Relaxed structures: Fd-3m ZrW2(100) on P63mc GaN(11-20)

1 cell of ZrW2(100) on 1 of GaN(11-20), with [01-1] along [0001]; the film is strained by +2.5% and −3.6% in the plane and +0.6% along its normal. The learned potential PET-MAD placed the film on the substrate, for up to three pairs of terminations. DFT then relaxed up to 6 Å on each side of the interface, with the rest of the substrate held and the rest of the film rigid, and the same atoms of each slab alone.

The interface (24 Ga, 24 N, 14 W and 7 Zr atoms), relaxed in r2SCAN+rVV10:
69
Lattice="5.1828 0 0 0 5.512 0 0 0 44.8" pbc="T T F"
N 3.25 0.934 6.843
N 0.658 4.575 6.844
Ga 5.057 0.725 7.072
Ga 2.465 4.783 7.07
N 0.642 1.835 8.431
Ga 2.592 1.857 8.392
N 3.233 3.675 8.43
Ga 5.181 3.653 8.392
N 3.223 0.927 10.02
Ga 5.177 0.911 10.048
N 0.632 4.583 10.02
Ga 2.586 4.6 10.048
N 0.639 1.837 11.615
Ga 2.591 1.837 11.615
Ga 0 3.675 11.615
N 3.23 3.675 11.615
Ga 0 0.919 13.206
N 3.23 0.919 13.206
N 0.639 4.593 13.206
Ga 2.591 4.593 13.206
N 0.639 1.837 14.797
Ga 2.591 1.837 14.797
Ga 0 3.675 14.797
N 3.23 3.675 14.797
Ga 0 0.919 16.388
N 3.23 0.919 16.388
N 0.639 4.593 16.388
Ga 2.591 4.593 16.388
N 0.639 1.837 17.979
Ga 2.591 1.837 17.979
Ga 0 3.675 17.979
N 3.23 3.675 17.979
Ga 0.005 0.916 19.566
N 3.239 0.917 19.554
N 0.644 4.593 19.567
Ga 2.596 4.596 19.568
Ga 2.604 1.848 21.132
N 0.658 1.843 21.151
Ga 0.011 3.675 21.166
N 3.244 3.676 21.157
Ga 0.034 0.917 22.733
N 3.276 0.913 22.683
N 0.658 4.59 22.746
Ga 2.594 4.588 22.745
Ga 2.748 1.767 24.335
N 0.695 1.895 24.345
N 3.243 3.67 24.37
Ga 0.069 3.744 24.477
W 0.656 0.467 25.775
W 3.138 5.135 25.792
Zr 1.879 2.867 26.87
W 4.495 1.458 27.733
W 4.497 4.226 27.755
Zr 1.908 0.086 28.697
W 0.615 2.843 29.664
W 3.206 2.827 29.662
Zr 4.506 0.082 30.61
W 1.915 1.458 31.574
W 1.916 4.214 31.575
Zr 4.506 2.839 32.526
W 0.627 0.082 33.486
W 3.207 0.083 33.486
Zr 1.916 2.837 34.455
W 4.51 1.456 35.395
W 4.509 4.219 35.398
Zr 1.92 0.083 36.329
W 0.624 2.842 37.259
W 3.226 2.842 37.261
Zr 4.51 0.09 38.015

The strained slab of Fd-3m ZrW2(100) alone (14 W and 7 Zr atoms), relaxed in r2SCAN+rVV10:
21
Lattice="5.1828 0 0 0 5.512 0 0 0 25.6" pbc="T T F"
W 0.815 0.114 6.776
W 3.282 0.121 6.774
Zr 2.048 2.873 7.56
W 4.639 1.51 8.516
W 4.639 4.236 8.516
Zr 2.048 0.117 9.494
W 0.754 2.873 10.437
W 3.341 2.873 10.437
Zr 4.639 0.118 11.403
W 2.047 1.495 12.357
W 2.048 4.251 12.357
Zr 4.639 2.876 13.309
W 0.759 0.118 14.269
W 3.339 0.12 14.269
Zr 2.049 2.873 15.238
W 4.642 1.493 16.177
W 4.642 4.255 16.18
Zr 2.052 0.12 17.112
W 0.757 2.878 18.042
W 3.358 2.879 18.044
Zr 4.642 0.127 18.797

The interface (24 Ga, 24 N, 14 W and 7 Zr atoms), relaxed in r2SCAN+rVV10:
69
Lattice="5.1828 0 0 0 5.512 0 0 0 44.8" pbc="T T F"
N 3.25 0.934 6.838
N 0.658 4.575 6.839
Ga 5.057 0.725 7.067
Ga 2.465 4.783 7.065
N 0.642 1.835 8.425
Ga 2.592 1.857 8.387
N 3.233 3.675 8.425
Ga 5.181 3.653 8.386
N 3.223 0.927 10.015
Ga 5.177 0.911 10.043
N 0.632 4.583 10.014
Ga 2.586 4.6 10.042
N 0.639 1.837 11.61
Ga 2.591 1.837 11.61
Ga 0 3.675 11.61
N 3.23 3.675 11.61
Ga 0 0.919 13.201
N 3.23 0.919 13.201
N 0.639 4.593 13.201
Ga 2.591 4.593 13.201
N 0.639 1.837 14.792
Ga 2.591 1.837 14.792
Ga 0 3.675 14.792
N 3.23 3.675 14.792
Ga 0 0.919 16.383
N 3.23 0.919 16.383
N 0.639 4.593 16.383
Ga 2.591 4.593 16.383
N 0.639 1.837 17.974
Ga 2.591 1.837 17.974
Ga 0 3.675 17.974
N 3.23 3.675 17.974
Ga 2.588 4.604 19.539
Ga 0.001 0.921 19.575
N 3.233 0.922 19.553
N 0.638 4.594 19.577
Ga 2.597 1.854 21.135
N 3.237 3.677 21.095
N 0.647 1.837 21.175
Ga 5.181 3.674 21.184
N 3.26 0.907 22.685
Ga 2.589 4.603 22.65
Ga 0.021 0.914 22.778
N 0.646 4.589 22.796
N 3.267 3.643 24.133
Ga 2.714 1.742 24.332
N 0.689 1.814 24.373
Ga 5.158 3.736 24.491
Zr 2.426 4.36 25.895
W 0.827 1.606 26.372
W 3.527 1.519 26.827
Zr 4.904 4.322 27.653
W 2.222 0.201 28.584
W 2.229 2.94 28.567
Zr 4.846 1.573 29.528
W 0.956 4.326 30.477
W 3.541 4.322 30.497
Zr 2.247 1.573 31.446
W 4.839 0.193 32.398
W 4.838 2.948 32.397
Zr 2.248 4.327 33.362
W 0.949 1.572 34.316
W 3.548 1.571 34.318
Zr 4.841 4.327 35.276
W 2.25 0.199 36.219
W 2.253 2.94 36.216
Zr 4.846 1.576 37.141
W 3.614 4.329 37.95
W 0.897 4.332 37.952

The strained slab of Fd-3m ZrW2(100) alone (14 W and 7 Zr atoms), relaxed in r2SCAN+rVV10:
21
Lattice="5.1828 0 0 0 5.512 0 0 0 25.6" pbc="T T F"
Zr 2.285 4.384 6.79
W 0.979 1.627 7.533
W 3.599 1.627 7.534
Zr 4.878 4.383 8.511
W 2.286 0.25 9.419
W 2.286 3.003 9.418
Zr 4.878 1.626 10.363
W 0.993 4.382 11.33
W 3.58 4.382 11.33
Zr 2.287 1.627 12.289
W 4.879 0.247 13.241
W 4.878 3.003 13.241
Zr 2.288 4.382 14.206
W 0.989 1.627 15.16
W 3.588 1.626 15.161
Zr 4.881 4.381 16.119
W 2.29 0.254 17.063
W 2.293 2.994 17.059
Zr 4.886 1.631 17.985
W 0.937 4.387 18.796
W 3.654 4.383 18.793
